Relaxed structures: Cc Ga2Se3(010) on P42/mnm MgF2(100)

2 cells of Ga2Se3(010) on 6 of MgF2(100), with [101] along [01-2]; the film is strained by +3.1% and −4.1% in the plane and +0.1% along its normal. The learned potential PET-MAD placed the film on the substrate, for up to three pairs of terminations. DFT then relaxed up to 6 Å on each side of the interface, with the rest of the substrate held and the rest of the film rigid, and the same atoms of each slab alone.

The strained slab of Cc Ga2Se3(010) alone (32 Ga and 48 Se atoms), relaxed in r2SCAN+rVV10:
80
Lattice="6.0533 4.5863 0 -6.0533 9.1727 0 0 0 35.84" pbc="T T F"
Se 2.581 4.469 7.084
Se -3.472 6.76 7.085
Se -0.134 2.163 7.209
Se -0.132 9.042 7.209
Ga 4.771 4.789 7.686
Ga -1.281 7.082 7.685
Ga -1.005 3.262 9.114
Se 2.652 7.895 9.062
Ga -1.003 10.141 9.115
Se -3.4 10.188 9.063
Ga 2.055 5.472 9.183
Ga -3.997 7.764 9.183
Se -0.361 5.609 9.353
Se -0.359 12.488 9.353
Ga 2.089 2.312 11.071
Ga 2.09 9.192 11.07
Se -0.332 2.081 11.153
Se 2.87 4.513 11.177
Se -3.182 6.806 11.176
Se -0.331 8.96 11.155
Se -0.126 5.657 13.014
Se 2.692 7.811 13.013
Se -3.361 10.104 13.013
Se -0.126 12.537 13.014
Ga -0.953 3.466 13.077
Ga -0.953 10.346 13.077
Ga 5.071 4.397 14.938
Se 2.662 4.488 14.899
Ga -0.983 6.69 14.938
Se -3.391 6.781 14.899
Ga 2.043 2.104 15.065
Se -0.365 2.195 15.104
Ga 2.043 8.984 15.065
Se -0.365 9.075 15.104
Ga 2.073 5.757 16.926
Ga -3.981 8.051 16.926
Se -0.336 5.518 16.99
Se 2.898 7.949 16.99
Se -3.155 10.242 16.99
Se -0.336 12.397 16.99
Se -0.126 2.217 18.849
Se 2.692 4.371 18.849
Se -3.361 6.664 18.849
Se -0.126 9.097 18.849
Ga 5.101 4.613 18.913
Ga -0.953 6.906 18.913
Se 2.662 7.928 20.735
Se -3.391 10.221 20.735
Ga -0.983 3.25 20.774
Ga -0.983 10.13 20.774
Ga 2.043 5.544 20.901
Se -0.365 5.635 20.94
Ga -4.01 7.837 20.901
Se -0.365 12.514 20.94
Se -0.336 2.078 22.826
Ga 2.073 2.318 22.761
Se 2.898 4.51 22.826
Se -3.155 6.803 22.826
Se -0.336 8.957 22.826
Ga 2.073 9.197 22.761
Se -0.156 5.66 24.666
Se 2.696 7.812 24.683
Se -3.357 10.105 24.683
Se -0.156 12.539 24.666
Ga -0.937 3.459 24.77
Ga -0.937 10.338 24.77
Se 2.667 4.461 26.487
Se -3.386 6.754 26.487
Ga 2.024 2.114 26.723
Ga 5.083 4.325 26.658
Ga -0.971 6.618 26.658
Ga 2.024 8.994 26.723
Se -0.373 2.161 26.778
Se -0.373 9.041 26.778
Ga 1.745 5.935 28.154
Ga -4.308 8.228 28.154
Se 2.892 7.896 28.63
Se -3.161 10.189 28.63
Se -0.445 5.616 28.756
Se -0.445 12.495 28.756
